Relaxed structures from a DFT study of an O vacancy in a stack of monoclinic HfO2(010) between TiN(001) electrodes with 3.7 more O per nm²

They can include metastable forms and reference structures, such as a clean host or a free molecule. Learned potentials proposed many of the starting structures, and made any amorphous part.

A periodic cell (Hf56N60O119Ti60), relaxed in r2SCAN:
295
Lattice="10.59 0 0 3.6134 10.0883 0 -0.6001 1.0899 30.2853" pbc="T T T"
Ti 6.709 0.855 0.01
Ti 9.117 2.523 0.02
N 2.933 3.785 0.002
N 9.408 4.56 0.022
Ti 9.693 6.674 0.042
N 5.944 9.696 0.027
N 4.681 1.249 0.085
N 11.163 2.087 0.124
N 7.035 2.91 0.113
N 5.333 5.456 0.127
N 11.822 6.253 0.099
N 7.675 7.118 0.093
N 3.546 7.978 0.083
N 10.021 8.784 0.121
Ti 8.791 0.388 2.118
N 6.734 0.817 2.12
N 2.624 1.672 2.118
N 9.101 2.487 2.131
N 4.986 3.34 2.114
N 11.47 4.179 2.115
N 7.361 5.016 2.143
N 3.256 5.868 2.128
N 9.725 6.688 2.133
N 5.617 7.561 2.11
N 12.087 8.378 2.112
N 7.98 9.229 2.139
N 3.872 10.069 2.113
Ti 4.686 1.229 2.169
Ti 11.162 2.08 2.152
Ti 7.03 2.932 2.18
Ti 2.938 3.769 2.169
Ti 9.403 4.576 2.171
Ti 5.322 5.445 2.192
Ti 11.79 6.277 2.182
Ti 7.662 7.124 2.193
Ti 3.565 7.972 2.173
Ti 10.018 8.801 2.179
Ti 5.934 9.67 2.163
Ti 4.98 3.334 4.244
Ti 5.611 7.557 4.233
N 8.787 0.393 4.262
Ti 6.736 0.808 4.265
N 4.673 1.239 4.27
Ti 2.613 1.666 4.275
N 11.153 2.08 4.277
Ti 9.103 2.483 4.262
N 7.041 2.914 4.276
N 2.931 3.764 4.265
Ti 11.469 4.174 4.276
N 9.409 4.592 4.266
Ti 7.355 5.004 4.304
N 5.3 5.442 4.267
Ti 3.247 5.87 4.278
N 11.777 6.283 4.269
Ti 9.718 6.695 4.251
N 7.664 7.12 4.264
N 3.554 7.971 4.264
Ti 12.081 8.393 4.251
N 10.032 8.802 4.271
Ti 7.979 9.232 4.296
N 5.921 9.649 4.263
Ti 3.86 10.078 4.267
Ti 5.295 5.438 6.344
Ti 7.647 7.11 6.338
Ti 8.785 0.387 6.394
N 6.726 0.805 6.418
Ti 4.655 1.254 6.373
N 2.609 1.661 6.426
Ti 0.56 2.089 6.414
N 9.097 2.49 6.428
Ti 7.035 2.891 6.375
N 4.979 3.337 6.4
Ti 2.937 3.77 6.36
N 11.467 4.189 6.414
Ti 9.402 4.583 6.361
N 7.347 4.997 6.424
N 3.237 5.879 6.412
Ti 11.77 6.297 6.355
N 9.71 6.692 6.406
N 5.606 7.545 6.388
Ti 3.553 7.986 6.36
N 12.08 8.387 6.415
Ti 10.028 8.797 6.367
N 7.973 9.228 6.419
Ti 5.924 9.64 6.361
N 3.861 10.076 6.415
N 8.781 0.381 8.432
N 2.932 3.787 8.414
N 5.288 5.444 8.442
N 7.641 7.099 8.377
N 3.562 7.99 8.435
N 5.919 9.652 8.447
N 4.658 1.232 8.457
N 7.02 2.867 8.491
Ti 11.502 4.279 8.548
N 9.418 4.576 8.454
Ti 3.278 5.949 8.549
N 11.741 6.324 8.452
Ti 9.653 6.645 8.549
N 10.012 8.778 8.496
Ti 7.986 9.26 8.549
Ti 6.743 0.835 8.562
Ti 2.585 1.627 8.555
N 0.567 2.114 8.62
Ti 9.144 2.504 8.586
Ti 7.311 4.94 8.557
Ti 5.705 7.521 8.634
Ti 3.841 9.997 8.563
Ti 4.891 3.348 8.652
Ti 11.996 8.361 8.653
O 9.279 6.672 10.445
O 5.803 7.588 10.449
O 4.871 3.29 10.462
O 11.786 4.332 10.519
O 7.328 4.572 10.478
O 3.22 6.35 10.455
O 8.163 9.317 10.517
O 3.63 9.891 10.546
O 6.973 0.82 10.576
O 2.377 1.563 10.627
O 9.225 2.273 10.582
O 11.792 8.551 10.605
Hf 0.619 2.502 11.172
Hf 6.521 2.731 11.339
Hf 4.182 8.021 11.426
Hf 9.828 8.395 11.377
Hf 12.431 10.436 11.604
Hf 7.133 10.502 11.883
Hf 2.568 5.21 11.978
Hf 8.114 5.658 11.955
O 5.154 1.486 12.47
O 10.408 1.433 12.684
O 4.153 6.517 12.765
O 9.614 6.813 12.806
O 5.644 9.134 12.765
O 6.547 4.071 12.943
O 10.996 9.249 12.933
O 7.73 1.681 13.013
O 1.169 3.867 12.963
O 9.107 4.283 13.01
O 2.98 9.049 12.958
O 3.777 4.06 13.094
O 8.355 9.148 13.061
O 12.203 6.473 13.203
O 6.881 6.591 13.198
O 2.555 1.414 13.408
Hf 5.251 5.376 13.971
Hf 10.578 5.424 13.99
Hf 4.439 10.412 13.999
Hf 9.721 10.523 13.976
Hf 7.904 3.224 14.412
Hf 7.039 8.211 14.428
Hf 12.32 8.223 14.412
Hf 2.571 3.133 14.489
O 6.185 2.128 15.112
O 0.872 2.027 15.216
O 5.367 7.112 15.168
O 10.706 7.11 15.224
O 4.04 4.535 15.545
O 9.324 4.53 15.523
O 3.176 9.568 15.499
O 8.484 9.624 15.538
O 11.13 9.612 15.539
O 1.356 4.537 15.577
O 6.687 4.554 15.561
O 5.841 9.559 15.566
O 8.814 2.064 15.882
O 2.722 7.127 15.851
O 8.005 7.133 15.862
O 3.504 2.095 16
Hf 5.251 3.14 16.593
Hf 10.505 3.116 16.572
Hf 4.414 8.182 16.578
Hf 9.704 8.205 16.575
Hf 7.938 5.422 17.016
Hf 2.652 5.455 16.981
Hf 7.124 10.444 17.046
Hf 12.393 10.447 17.043
O 5.228 1.41 17.718
O 4.353 6.486 17.748
O 9.618 6.491 17.743
O 10.504 1.45 17.822
O 1.181 4 18.091
O 6.488 4.01 18.089
O 3.835 4.06 18.138
O 5.652 9.093 18.107
O 10.968 9.062 18.064
O 9.125 4.033 18.169
O 8.31 9.045 18.177
O 3.014 9.06 18.151
O 7.827 1.43 18.5
O 6.961 6.449 18.491
O 12.272 6.442 18.488
O 2.657 1.395 18.668
Hf 5.273 5.366 19.181
Hf 10.524 5.423 19.2
Hf 4.452 10.427 19.243
Hf 9.737 10.442 19.202
Hf 2.448 3.233 19.472
Hf 7.861 3.146 19.627
Hf 7.016 8.159 19.613
Hf 12.334 8.169 19.608
O 6.102 2.081 20.337
O 5.294 7.052 20.332
O 10.588 7.126 20.304
O 1.084 2.007 20.526
O 3.941 4.147 20.689
O 1.307 4.533 20.735
O 9.282 4.52 20.702
O 3.172 9.523 20.667
O 8.412 9.584 20.689
O 11.105 9.567 20.692
O 6.642 4.54 20.76
O 5.795 9.491 20.787
O 8.886 2.037 20.997
O 2.669 7.028 21.052
O 7.934 7.122 21.095
Hf 10.496 3.123 21.823
Hf 4.332 8.09 21.801
Hf 9.671 8.166 21.764
Hf 5.33 3.18 21.895
Hf 12.352 10.451 22.212
Hf 2.584 5.339 22.267
Hf 7.913 5.45 22.28
Hf 7.011 10.18 22.328
O 4.963 1.393 22.734
O 4.299 6.379 22.944
O 9.608 6.482 22.945
O -0.206 1.439 23.021
O 10.93 9.053 23.171
O 3.831 3.9 23.302
O 1.174 3.967 23.288
O 6.497 4.061 23.281
O 5.597 8.94 23.32
O 2.962 9.031 23.269
O 8.252 8.973 23.328
O 9.128 4.035 23.378
O 7.691 1.527 23.489
O 2.438 1.354 23.593
O 1.591 6.443 23.59
O 6.963 6.466 23.753
Hf 9.714 10.445 24.291
Hf 10.546 5.379 24.43
Hf 4.373 10.335 24.401
Hf 5.266 5.363 24.486
Hf 2.553 3.031 24.829
Hf 12.299 8.147 24.8
Hf 7.833 3.158 24.866
Hf 7.064 8.142 25.007
O 6.121 2.015 25.416
O 10.666 7.104 25.629
O 5.403 6.983 25.704
O 8.507 9.561 25.731
O 11.11 9.654 25.662
O 0.954 1.814 25.788
O 3.854 4.452 25.776
O 3.172 9.301 25.784
O 1.276 4.338 25.879
O 6.516 4.376 25.938
O 9.285 4.575 25.926
O 5.739 9.528 25.911
O 2.658 6.778 26.026
O 8.858 2.056 26.178
O 3.51 1.995 26.306
O 8.182 7.099 26.25
Hf 9.807 8.512 26.818
Hf 5.138 3.089 26.908
Hf 4.136 7.957 26.887
Hf 10.505 3.165 27.181
Hf 2.457 5.179 27.46
Hf 5.725 10.889 27.51
Hf 8.576 5.672 27.674
Hf 8.142 1.278 27.905
O 6.264 2.045 28.244
O 1.789 2.833 28.204
O 10.941 5.104 28.186
O -0.346 1.28 28.253
O 8.697 3.575 28.302
O 4.191 4.343 28.291
O 11.196 9.469 28.258
O 6.772 5.952 28.368
O 2.998 6.929 28.375
O 9.295 7.453 28.441
O 4.987 9.016 28.353
O 7.415 10.374 28.353
N 8.188 1.455 30.184
Ti 10.927 5.282 30.239
Ti 6.69 6.109 30.158
Ti 7.439 10.307 30.156
Ti 2.013 2.762 30.259
Ti 4.38 4.415 30.251
Ti 2.685 6.996 30.272
Ti 5.05 8.67 30.268
Ti 11.467 9.378 30.267
Ti 3.279 11.14 30.268

A periodic cell (Hf56N60O119Ti60, net moment 1 μB), relaxed in r2SCAN:
295
Lattice="10.59 0 0 3.6134 10.0883 0 -0.6001 1.0899 30.2853" pbc="T T T"
N 2.929 3.76 0.047
N 4.673 1.221 0.083
N 11.141 2.071 0.108
N 7.022 2.885 0.091
N 9.385 4.545 0.102
N 11.791 6.213 0.088
N 7.655 7.095 0.095
N 3.527 7.962 0.081
N 10.01 8.753 0.119
N 5.922 9.672 0.052
N 5.302 5.441 0.161
Ti 8.77 0.363 2.129
N 6.722 0.791 2.107
N 2.606 1.647 2.118
Ti 11.137 2.068 2.149
N 9.084 2.465 2.12
N 4.971 3.314 2.118
N 11.456 4.153 2.122
N 7.339 4.994 2.147
N 3.236 5.848 2.128
N 9.707 6.66 2.122
N 5.599 7.543 2.111
N 12.068 8.35 2.114
N 7.966 9.205 2.135
N 3.849 10.052 2.104
Ti 4.675 1.201 2.166
Ti 7.022 2.902 2.178
Ti 2.918 3.746 2.173
Ti 9.393 4.555 2.18
Ti 5.298 5.429 2.202
Ti 11.766 6.242 2.185
Ti 7.65 7.103 2.193
Ti 3.543 7.955 2.175
Ti 10.006 8.769 2.177
Ti 5.913 9.649 2.165
Ti 4.968 3.311 4.247
Ti 5.596 7.54 4.237
Ti 12.067 8.373 4.239
N 8.772 0.374 4.262
Ti 6.722 0.789 4.264
N 4.66 1.218 4.269
Ti 2.598 1.646 4.271
N 11.138 2.06 4.274
Ti 9.088 2.463 4.262
N 7.028 2.892 4.274
N 2.916 3.744 4.268
Ti 11.455 4.151 4.296
N 9.395 4.571 4.272
Ti 7.338 4.983 4.3
N 5.284 5.423 4.275
Ti 3.232 5.851 4.274
N 11.761 6.262 4.27
Ti 9.701 6.673 4.257
N 7.649 7.1 4.265
N 3.538 7.952 4.265
N 10.017 8.779 4.27
Ti 7.965 9.212 4.29
N 5.906 9.631 4.263
Ti 3.846 10.06 4.271
Ti 5.282 5.42 6.345
Ti 7.636 7.093 6.338
Ti 8.772 0.366 6.388
N 6.714 0.788 6.419
Ti 4.645 1.234 6.37
N 2.597 1.643 6.428
Ti 0.55 2.073 6.407
N 9.085 2.472 6.431
Ti 7.021 2.874 6.372
N 4.968 3.319 6.401
Ti 2.926 3.754 6.36
N 11.455 4.174 6.422
Ti 9.39 4.568 6.362
N 7.334 4.98 6.426
N 3.225 5.863 6.417
Ti 11.757 6.283 6.353
N 9.697 6.675 6.41
N 5.594 7.529 6.389
Ti 3.539 7.965 6.356
N 12.067 8.37 6.412
Ti 10.016 8.779 6.364
N 7.962 9.21 6.42
Ti 5.911 9.621 6.358
N 3.848 10.057 6.416
N 8.77 0.364 8.428
N 2.923 3.772 8.415
N 5.276 5.428 8.443
N 7.631 7.083 8.376
N 3.546 7.975 8.421
N 5.91 9.637 8.446
N 4.647 1.215 8.454
N 7.013 2.854 8.481
Ti 11.495 4.262 8.549
N 9.406 4.561 8.458
N 11.731 6.313 8.451
N 10.003 8.764 8.483
Ti 6.739 0.823 8.57
Ti 2.572 1.608 8.559
N 0.559 2.097 8.601
Ti 9.139 2.493 8.599
Ti 7.302 4.922 8.568
Ti 3.267 5.939 8.568
Ti 9.638 6.631 8.558
Ti 5.696 7.505 8.635
Ti 7.975 9.25 8.559
Ti 3.826 9.979 8.566
Ti 4.878 3.332 8.654
Ti 11.984 8.344 8.688
O 5.805 7.575 10.444
O 4.859 3.271 10.461
O 11.788 4.33 10.517
O 7.319 4.556 10.48
O 3.223 6.356 10.459
O 9.268 6.661 10.451
O 8.16 9.312 10.518
O 3.611 9.859 10.542
O 6.977 0.83 10.574
O 2.363 1.553 10.622
O 9.246 2.265 10.58
O 11.761 8.54 10.607
Hf 0.627 2.512 11.204
Hf 6.504 2.723 11.363
Hf 9.807 8.379 11.41
Hf 4.211 8.029 11.463
Hf 12.428 10.431 11.623
Hf 7.132 10.507 11.891
Hf 2.57 5.216 11.988
Hf 8.106 5.64 11.966
O 5.151 1.489 12.485
O 10.4 1.426 12.693
O 4.15 6.516 12.78
O 9.599 6.807 12.819
O 5.643 9.14 12.757
O 6.554 4.078 12.948
O 10.996 9.251 12.937
O 7.731 1.685 13.012
O 1.172 3.87 12.963
O 9.117 4.276 13.015
O 2.977 9.048 12.966
O 3.781 4.065 13.1
O 8.355 9.15 13.057
O 12.198 6.476 13.204
O 6.879 6.596 13.196
O 2.543 1.429 13.389
Hf 5.258 5.376 13.988
Hf 10.581 5.423 14.005
Hf 4.444 10.42 14.016
Hf 9.729 10.524 13.994
Hf 7.919 3.224 14.431
Hf 7.055 8.205 14.444
Hf 12.332 8.212 14.435
Hf 2.582 3.137 14.502
O 6.204 2.131 15.12
O 0.887 2.034 15.222
O 5.379 7.113 15.174
O 10.709 7.116 15.225
O 9.339 4.537 15.53
O 3.185 9.564 15.504
O 8.5 9.62 15.532
O 11.14 9.614 15.544
O 1.371 4.542 15.583
O 4.052 4.54 15.557
O 6.702 4.561 15.566
O 5.852 9.564 15.551
O 8.83 2.074 15.882
O 2.725 7.116 15.865
O 8.02 7.136 15.868
O 3.54 2.09 15.971
Hf 10.533 3.135 16.6
Hf 5.267 3.153 16.607
Hf 4.418 8.179 16.588
Hf 9.717 8.213 16.59
Hf 2.663 5.433 17.022
Hf 7.955 5.429 17.037
Hf 7.127 10.452 17.044
Hf 12.405 10.462 17.049
O 5.239 1.421 17.718
O 9.646 6.496 17.75
O 10.502 1.448 17.79
O 4.36 6.488 17.756
O 1.228 4.002 18.118
O 6.515 4.033 18.093
O 5.67 9.088 18.087
O 10.978 9.081 18.079
O 3.868 4.04 18.154
O 9.155 4.038 18.169
O 3.027 9.07 18.156
O 8.326 9.062 18.166
O 7.852 1.442 18.515
O 6.992 6.478 18.495
O 12.298 6.469 18.501
O 2.63 1.414 18.601
Hf 5.292 5.4 19.195
Hf 10.572 5.43 19.204
Hf 4.464 10.448 19.217
Hf 9.748 10.464 19.202
Hf 2.548 3.199 19.574
Hf 7.882 3.166 19.634
Hf 7.042 8.193 19.619
Hf 12.344 8.195 19.627
O 6.115 2.112 20.321
O 5.328 7.102 20.342
O 10.62 7.141 20.328
O 0.988 2.05 20.435
O 3.994 4.387 20.67
O 9.314 4.547 20.688
O 3.185 9.569 20.674
O 8.449 9.61 20.671
O 11.117 9.588 20.739
O 1.354 4.54 20.756
O 6.667 4.556 20.762
O 5.819 9.555 20.753
O 8.858 2.081 21.048
O 2.692 7.092 21.069
O 7.984 7.144 21.077
Hf 5.275 3.194 21.837
Hf 10.521 3.154 21.808
Hf 4.369 8.163 21.787
Hf 9.685 8.207 21.784
Hf 7.929 5.465 22.249
Hf 7.05 10.376 22.248
Hf 12.376 10.479 22.229
Hf 2.604 5.399 22.259
O 5.083 1.445 22.827
O -0.152 1.47 22.999
O 4.309 6.458 22.962
O 9.616 6.522 22.965
O 1.188 4.016 23.298
O 3.83 3.976 23.296
O 6.488 4.069 23.294
O 9.146 4.071 23.34
O 5.623 9.041 23.274
O 2.983 9.075 23.298
O 8.263 9.071 23.273
O 10.942 9.087 23.262
O 2.479 1.417 23.635
O 7.773 1.523 23.563
O 1.62 6.507 23.607
O 6.949 6.51 23.667
Hf 9.73 10.498 24.319
Hf 5.276 5.414 24.411
Hf 10.582 5.417 24.405
Hf 4.399 10.39 24.397
Hf 2.596 3.083 24.837
Hf 7.888 3.202 24.825
Hf 12.325 8.204 24.828
Hf 7.065 8.229 24.87
O 6.154 2.117 25.417
O 5.441 7.023 25.648
O 10.711 7.152 25.631
O 8.537 9.556 25.719
O 0.991 1.842 25.808
O 3.964 4.469 25.77
O 3.2 9.346 25.817
O 1.333 4.364 25.891
O 9.352 4.571 25.872
O 5.77 9.547 25.879
O 11.138 9.769 25.852
O 2.713 6.812 26.014
O 8.908 2.089 26.125
O 6.686 4.478 26.07
O 8.174 7.099 26.069
O 3.565 2.033 26.331
Hf 9.756 8.423 26.843
Hf 5.195 3.116 26.938
Hf 4.202 7.977 26.871
Hf 10.496 3.185 27.206
Hf 2.509 5.23 27.43
Hf 8.158 5.596 27.406
Hf 5.815 10.893 27.472
Hf 8.102 1.035 27.646
O 10.089 1.26 28.242
O 6.347 1.975 28.197
O 1.753 2.714 28.244
O 11.135 5.074 28.216
O 8.711 3.719 28.277
O 4.171 4.308 28.306
O 5.009 9.055 28.346
O 11.147 9.296 28.3
O 6.539 6.032 28.381
O 3.055 6.952 28.378
O 9.119 7.279 28.37
O 7.467 10.342 28.359
N 8.162 1.425 30.21
Ti 10.935 5.268 30.152
Ti 6.639 6.108 30.195
Ti 7.453 10.28 30.169
Ti 3.201 11.12 30.229
Ti 6.143 1.916 30.264
Ti 1.983 2.709 30.256
Ti 8.505 3.628 30.261
Ti 4.359 4.367 30.268
Ti 2.691 6.981 30.275
Ti 9.067 7.679 30.27
Ti 5.031 8.685 30.26
Ti 11.43 9.351 30.275

A periodic cell (Hf56N60O119Ti60), relaxed in HSE06:
295
Lattice="10.59 0 0 3.6134 10.0883 0 -0.6001 1.0899 30.2853" pbc="T T T"
Ti 2.627 1.672 0.006
N 2.933 3.789 0.032
Ti 3.294 5.912 0.014
Ti 5.659 7.582 0.011
Ti 12.061 8.288 0.023
Ti 3.887 10.035 0.015
Ti 6.696 0.876 0.052
N 4.678 1.259 0.124
Ti 9.114 2.539 0.072
N 9.417 4.562 0.054
N 11.826 6.255 0.129
Ti 9.687 6.68 0.072
N 7.678 7.119 0.12
N 3.544 7.992 0.117
N 5.937 9.702 0.066
N 11.166 2.092 0.181
N 7.043 2.909 0.153
N 5.336 5.463 0.157
N 10.022 8.787 0.159
Ti 8.789 0.395 2.142
N 6.73 0.822 2.125
N 2.627 1.678 2.12
N 9.105 2.492 2.141
N 4.987 3.346 2.114
N 11.475 4.183 2.118
N 7.363 5.02 2.146
N 3.26 5.873 2.128
N 9.727 6.691 2.135
N 5.62 7.565 2.108
N 12.086 8.378 2.116
N 7.981 9.233 2.142
N 3.874 10.075 2.118
Ti 4.691 1.234 2.204
Ti 11.172 2.083 2.176
Ti 7.016 2.953 2.217
Ti 2.955 3.776 2.211
Ti 9.398 4.579 2.205
Ti 5.33 5.453 2.226
Ti 11.796 6.285 2.21
Ti 7.653 7.122 2.227
Ti 3.579 7.971 2.208
Ti 10.004 8.798 2.214
Ti 5.94 9.671 2.205
Ti 4.971 3.332 4.238
Ti 9.733 6.701 4.246
Ti 5.609 7.565 4.225
Ti 12.079 8.405 4.241
N 8.788 0.396 4.274
Ti 6.751 0.804 4.255
N 4.675 1.242 4.271
Ti 2.6 1.673 4.282
N 11.152 2.083 4.269
Ti 9.116 2.476 4.252
N 7.043 2.916 4.274
N 2.93 3.77 4.273
Ti 11.469 4.17 4.286
N 9.412 4.595 4.267
Ti 7.363 5.001 4.31
N 5.3 5.448 4.265
Ti 3.234 5.873 4.272
N 11.777 6.288 4.269
N 7.666 7.121 4.264
N 3.553 7.975 4.262
N 10.034 8.802 4.266
Ti 7.994 9.24 4.298
N 5.921 9.653 4.264
Ti 3.848 10.093 4.273
Ti 4.646 1.26 6.34
Ti 7.032 2.898 6.335
Ti 2.95 3.784 6.324
Ti 9.392 4.591 6.323
Ti 5.302 5.446 6.306
Ti 11.769 6.295 6.326
Ti 7.643 7.103 6.302
Ti 3.556 7.985 6.321
Ti 10.015 8.796 6.326
Ti 5.938 9.623 6.317
Ti 8.782 0.386 6.371
N 6.727 0.807 6.414
N 2.614 1.663 6.421
Ti 0.57 2.093 6.393
N 9.098 2.49 6.42
N 4.98 3.34 6.394
N 11.472 4.194 6.409
N 7.346 4.997 6.424
N 3.238 5.884 6.409
N 9.708 6.692 6.402
N 5.608 7.547 6.381
N 12.076 8.391 6.407
N 7.974 9.229 6.416
N 3.859 10.076 6.408
N 7.641 7.099 8.344
N 8.78 0.383 8.375
N 4.665 1.226 8.417
N 7.027 2.868 8.447
N 2.935 3.794 8.37
N 9.421 4.571 8.416
N 5.286 5.45 8.413
N 11.738 6.331 8.423
N 3.559 7.993 8.396
N 5.915 9.658 8.402
Ti 6.732 0.853 8.53
Ti 2.592 1.604 8.511
Ti 11.515 4.29 8.505
Ti 7.304 4.94 8.527
Ti 3.288 5.963 8.528
Ti 9.642 6.642 8.522
N 10.011 8.777 8.458
Ti 7.998 9.258 8.517
Ti 3.844 9.976 8.516
N 0.571 2.118 8.616
Ti 9.147 2.524 8.551
Ti 4.888 3.358 8.608
Ti 5.713 7.52 8.593
Ti 11.973 8.352 8.614
O 4.875 3.278 10.407
O 7.33 4.571 10.449
O 3.212 6.355 10.423
O 9.278 6.67 10.408
O 5.789 7.612 10.398
O 6.976 0.847 10.527
O 9.221 2.263 10.524
O 1.214 4.304 10.482
O 8.175 9.317 10.486
O 3.618 9.882 10.495
O 2.404 1.531 10.574
O 11.773 8.566 10.562
Hf 0.629 2.461 11.057
Hf 6.505 2.735 11.32
Hf 4.185 8.026 11.403
Hf 9.827 8.385 11.356
Hf 12.427 10.442 11.564
Hf 8.113 5.652 11.935
Hf 7.141 10.493 11.864
Hf 2.563 5.213 11.96
O 5.16 1.481 12.448
O 10.436 1.429 12.608
O 4.154 6.515 12.732
O 5.643 9.14 12.743
O 9.615 6.806 12.771
O 6.549 4.078 12.924
O 2.975 9.06 12.928
O 10.993 9.258 12.903
O 7.733 1.686 12.99
O 1.179 3.904 12.96
O 9.1 4.295 13.012
O 8.352 9.151 13.046
O 3.776 4.073 13.08
O 12.201 6.486 13.184
O 6.882 6.592 13.181
O 2.558 1.419 13.382
Hf 5.249 5.383 13.955
Hf 10.583 5.426 13.979
Hf 4.438 10.429 13.966
Hf 9.725 10.524 13.96
Hf 7.899 3.226 14.399
Hf 7.037 8.209 14.418
Hf 12.32 8.225 14.391
Hf 2.564 3.139 14.466
O 6.184 2.128 15.096
O 5.366 7.116 15.149
O 0.864 2.037 15.186
O 10.706 7.118 15.204
O 4.038 4.533 15.533
O 9.323 4.527 15.518
O 3.177 9.569 15.475
O 8.485 9.617 15.527
O 11.13 9.61 15.522
O 1.355 4.533 15.577
O 6.685 4.549 15.551
O 5.84 9.557 15.553
O 2.722 7.135 15.842
O 8.814 2.068 15.873
O 8.004 7.134 15.856
O 3.503 2.099 15.988
Hf 5.246 3.138 16.583
Hf 10.504 3.115 16.564
Hf 4.411 8.188 16.566
Hf 9.703 8.201 16.567
Hf 7.939 5.422 17.009
Hf 2.654 5.462 16.973
Hf 7.125 10.448 17.037
Hf 12.393 10.451 17.031
O 5.222 1.412 17.714
O 4.353 6.49 17.736
O 9.616 6.489 17.737
O 10.502 1.446 17.808
O 1.175 4.004 18.09
O 6.486 4.016 18.083
O 3.831 4.073 18.137
O 3.012 9.067 18.143
O 5.654 9.098 18.101
O 10.968 9.067 18.054
O 9.122 4.039 18.17
O 8.309 9.054 18.176
O 7.825 1.428 18.498
O 6.96 6.448 18.491
O 12.269 6.439 18.487
O 2.645 1.398 18.658
Hf 5.277 5.373 19.176
Hf 10.522 5.423 19.202
Hf 4.453 10.428 19.24
Hf 9.74 10.44 19.201
Hf 2.441 3.234 19.468
Hf 7.858 3.142 19.628
Hf 7.016 8.158 19.616
Hf 12.334 8.165 19.606
O 6.105 2.077 20.341
O 5.296 7.056 20.329
O 10.59 7.126 20.303
O 1.075 2.011 20.516
O 3.935 4.126 20.696
O 1.304 4.526 20.74
O 9.28 4.51 20.709
O 3.172 9.513 20.665
O 8.414 9.571 20.694
O 11.107 9.56 20.688
O 6.638 4.531 20.764
O 5.798 9.49 20.792
O 8.88 2.038 21.011
O 2.67 7.025 21.059
O 7.933 7.117 21.105
Hf 10.494 3.116 21.835
Hf 4.329 8.086 21.808
Hf 9.671 8.157 21.772
Hf 5.331 3.174 21.903
Hf 12.353 10.448 22.219
Hf 2.584 5.334 22.274
Hf 7.916 5.444 22.293
Hf 7.014 10.172 22.345
O 4.962 1.387 22.744
O 4.298 6.373 22.947
O -0.203 1.428 23.026
O 9.608 6.472 22.956
O 10.932 9.054 23.166
O 3.831 3.902 23.317
O 1.174 3.963 23.302
O 6.498 4.056 23.288
O 5.598 8.941 23.328
O 2.963 9.029 23.275
O 8.255 8.97 23.344
O 9.127 4.033 23.401
O 7.698 1.515 23.517
O 2.441 1.345 23.616
O 1.591 6.428 23.609
O 6.965 6.456 23.774
Hf 9.724 10.433 24.31
Hf 4.379 10.328 24.418
Hf 5.267 5.358 24.499
Hf 10.544 5.371 24.456
Hf 2.55 3.026 24.849
Hf 12.306 8.129 24.809
Hf 7.832 3.142 24.895
Hf 7.073 8.125 25.034
O 6.133 1.992 25.457
O 5.405 6.977 25.721
O 10.678 7.087 25.651
O 8.518 9.543 25.749
O 11.11 9.614 25.657
O 0.956 1.805 25.815
O 3.855 4.44 25.796
O 3.183 9.28 25.786
O 1.278 4.326 25.909
O 6.501 4.358 25.94
O 5.74 9.513 25.935
O 9.29 4.569 25.964
O 2.667 6.775 26.059
O 8.848 2.064 26.237
O 3.507 1.993 26.328
O 8.194 7.097 26.29
Hf 9.819 8.504 26.841
Hf 5.132 3.087 26.929
Hf 4.144 7.955 26.911
Hf 10.506 3.16 27.219
Hf 2.457 5.183 27.487
Hf 5.739 10.884 27.535
Hf 8.591 5.676 27.727
Hf 8.132 1.311 27.981
O 1.788 2.815 28.248
O 10.953 5.1 28.228
O -0.354 1.291 28.308
O 6.252 2.074 28.299
O 4.184 4.34 28.322
O 11.187 9.498 28.291
O 8.709 3.586 28.356
O 6.788 5.946 28.418
O 3.001 6.929 28.41
O 4.984 9.019 28.384
O 7.412 10.392 28.407
O 9.307 7.462 28.479
N 8.191 1.464 30.221
Ti 6.686 6.116 30.196
Ti 7.439 10.308 30.202
Ti 4.375 4.421 30.28
Ti 10.948 5.301 30.278
